Relaxed structures from a DFT study of a free-standing (001) film of 6 cation layers cut from θ (C2/m) Al2O3; indexed on a 11.8 × 2.9 × 5.6 Å cell, 2×1 cell, with 1 NH3 taken up on each face per 34 Å² cell

They can include metastable forms, forms that only their symmetry keeps from distorting, and reference structures, such as a clean host or a free molecule. Many lattices were held, and may come from another functional. Learned potentials proposed many of the starting structures, and made any amorphous part.

A film (24 Al, 6 H, 2 N and 36 O atoms), relaxed in r2SCAN+rVV10:
68
Lattice="5.8074 0 0 1.4518 5.8857 0 0 0 30.9" pbc="T T F"
H 2.847 4.348 6.991
O 5.8 1.532 7.239
H 2.973 2.793 7.269
H 5.784 2.996 7.404
N 2.896 3.681 7.758
O 5.803 3.891 7.906
O 2.878 0.195 8.275
Al 4.532 0.885 8.345
Al 1.271 0.953 8.361
O 1.487 5.73 8.936
Al 4.364 4.048 9.002
Al 1.429 3.977 9.053
O 4.36 2.176 9.622
O 1.438 2.198 9.655
O 2.953 4.164 10.358
O 5.759 4.177 10.403
Al 2.915 2.336 10.978
Al 5.791 2.351 11.019
O 2.895 0.497 11.255
O 5.807 0.527 11.397
Al 2.899 5.452 11.609
Al 5.803 5.473 11.628
O 4.34 2.645 12.142
O 1.461 2.682 12.125
O 2.909 5.052 13.317
O 5.797 5.056 13.328
Al 1.45 2.268 13.83
Al 4.351 2.258 13.848
O 2.897 1.321 14.125
O 5.809 1.328 14.133
Al 1.451 5.377 14.453
Al 4.351 5.373 14.46
O 4.353 3.547 15.092
O 1.451 3.551 15.084
O 2.904 5.536 15.808
O 5.805 5.533 15.817
Al 2.906 3.711 16.44
Al 5.805 3.707 16.448
O 2.907 1.877 16.776
O 5.802 1.87 16.767
Al 1.452 0.94 17.052
Al 4.353 0.93 17.07
O 1.46 4.028 17.573
O 4.348 4.032 17.583
O 4.344 0.516 18.775
O 1.465 0.553 18.758
Al 1.455 3.61 19.272
Al 4.359 3.631 19.291
O 5.806 2.67 19.504
O 2.911 2.7 19.646
Al 5.822 0.847 19.881
Al 2.891 0.861 19.923
O 1.5 4.906 20.498
O 4.305 4.919 20.543
O 4.369 1 21.245
O 1.447 1.021 21.278
Al 5.83 5.106 21.848
Al 2.895 5.035 21.898
O 5.772 3.354 21.964
Al 4.536 2.245 22.539
Al 1.275 2.313 22.555
O 2.929 3.003 22.625
O 1.456 5.193 22.995
N 4.363 5.402 23.142
H 5.831 0.202 23.496
H 2.834 0.405 23.631
O 5.815 1.666 23.661
H 4.412 4.736 23.909

A film (24 Al, 6 H, 2 N and 36 O atoms), relaxed in r2SCAN+rVV10:
68
Lattice="5.8074 0 0 1.4518 5.8857 0 0 0 31.7" pbc="T T F"
H 2.889 1.067 6.975
H 2.854 2.567 7.815
H 5.793 3.972 7.827
N 2.874 1.521 7.883
O 5.799 3.596 8.71
O 2.904 3.922 8.73
O 5.756 0.164 9.089
Al 1.571 0.856 9.194
Al 4.217 0.982 9.205
O 4.41 5.777 9.722
Al 1.494 4.024 9.791
Al 4.293 4.008 9.849
O 1.477 2.165 10.439
O 4.339 2.218 10.476
O 2.872 4.183 11.245
O 5.867 4.168 11.155
Al 2.902 2.361 11.843
Al 5.826 2.354 11.797
O 5.809 0.508 12.064
O 2.917 0.532 12.207
Al 5.816 5.451 12.414
Al 2.909 5.486 12.453
O 4.38 2.686 12.949
O 1.446 2.649 12.959
O 2.905 5.064 14.148
O 5.825 5.06 14.129
Al 1.457 2.264 14.665
Al 4.366 2.272 14.652
O 5.812 1.325 14.94
O 2.915 1.335 14.954
Al 1.457 5.379 15.278
Al 4.369 5.383 15.267
O 1.46 3.553 15.908
O 4.366 3.558 15.903
O 2.914 5.543 16.628
O 5.816 5.538 16.63
Al 2.916 3.719 17.257
Al 5.814 3.712 17.265
O 2.918 1.885 17.596
O 5.813 1.875 17.58
Al 1.463 0.947 17.871
Al 4.363 0.936 17.885
O 1.469 4.035 18.391
O 4.358 4.038 18.4
O 4.354 0.523 19.59
O 1.474 0.56 19.576
Al 1.463 3.617 20.089
Al 4.368 3.638 20.108
O 5.815 2.676 20.32
O 2.92 2.708 20.463
Al 2.9 0.868 20.739
Al 5.831 0.853 20.698
O 1.508 4.913 21.315
O 4.314 4.926 21.359
O 1.456 1.028 22.095
O 4.378 1.006 22.061
Al 2.903 5.042 22.715
Al 5.838 5.113 22.664
O 5.781 3.36 22.779
Al 1.284 2.32 23.371
Al 4.545 2.253 23.355
O 2.938 3.011 23.44
O 1.465 5.2 23.811
N 4.371 5.408 23.958
H 5.839 0.209 24.312
H 2.843 0.411 24.447
O 5.823 1.674 24.477
H 4.421 4.742 24.725

A film (24 Al, 6 H, 2 N and 36 O atoms), relaxed in r2SCAN+rVV10:
68
Lattice="5.8074 0 0 1.4518 5.8857 0 0 0 32.6" pbc="T T F"
H 2.881 1.058 7.007
H 2.846 2.559 7.845
N 2.866 1.513 7.914
H 5.785 3.965 7.857
O 5.791 3.59 8.74
O 2.896 3.914 8.761
O 5.748 0.157 9.123
Al 1.562 0.85 9.225
Al 4.208 0.975 9.238
Al 1.485 4.016 9.822
O 4.401 5.769 9.754
Al 4.284 4.001 9.879
O 1.469 2.159 10.47
O 4.33 2.211 10.507
O 5.859 4.161 11.186
O 2.864 4.175 11.277
Al 5.818 2.347 11.828
Al 2.894 2.354 11.875
O 5.8 0.501 12.096
O 2.909 0.524 12.238
Al 5.807 5.444 12.446
Al 2.9 5.478 12.484
O 1.437 2.641 12.99
O 4.371 2.678 12.981
O 2.895 5.056 14.179
O 5.815 5.051 14.16
Al 1.448 2.254 14.696
Al 4.358 2.263 14.684
O 2.907 1.326 14.985
O 5.803 1.315 14.973
Al 1.447 5.368 15.309
Al 4.359 5.374 15.3
O 1.45 3.544 15.938
O 4.357 3.548 15.937
O 2.905 5.533 16.661
O 5.805 5.529 16.662
Al 2.908 3.709 17.29
Al 5.804 3.703 17.3
O 2.907 1.876 17.627
O 5.803 1.866 17.614
Al 1.454 0.937 17.903
Al 4.352 0.928 17.915
O 1.46 4.021 18.42
O 4.348 4.027 18.439
O 4.341 0.514 19.619
O 1.467 0.551 19.609
Al 1.455 3.6 20.116
Al 4.356 3.634 20.153
O 5.803 2.669 20.362
O 2.911 2.692 20.504
Al 5.818 0.839 20.725
Al 2.894 0.846 20.772
O 1.493 4.903 21.323
O 4.305 4.918 21.414
O 1.436 1.035 22.13
O 4.382 0.982 22.093
Al 5.88 5.078 22.721
O 5.762 3.31 22.847
Al 2.872 5.062 22.778
Al 4.503 2.218 23.363
Al 1.342 2.344 23.374
O 2.964 3.037 23.476
O 1.462 5.164 23.839
O 4.374 5.49 23.86
N 5.846 1.68 24.686
H 4.38 5.115 24.743
H 5.867 0.634 24.755
H 5.831 2.136 25.593
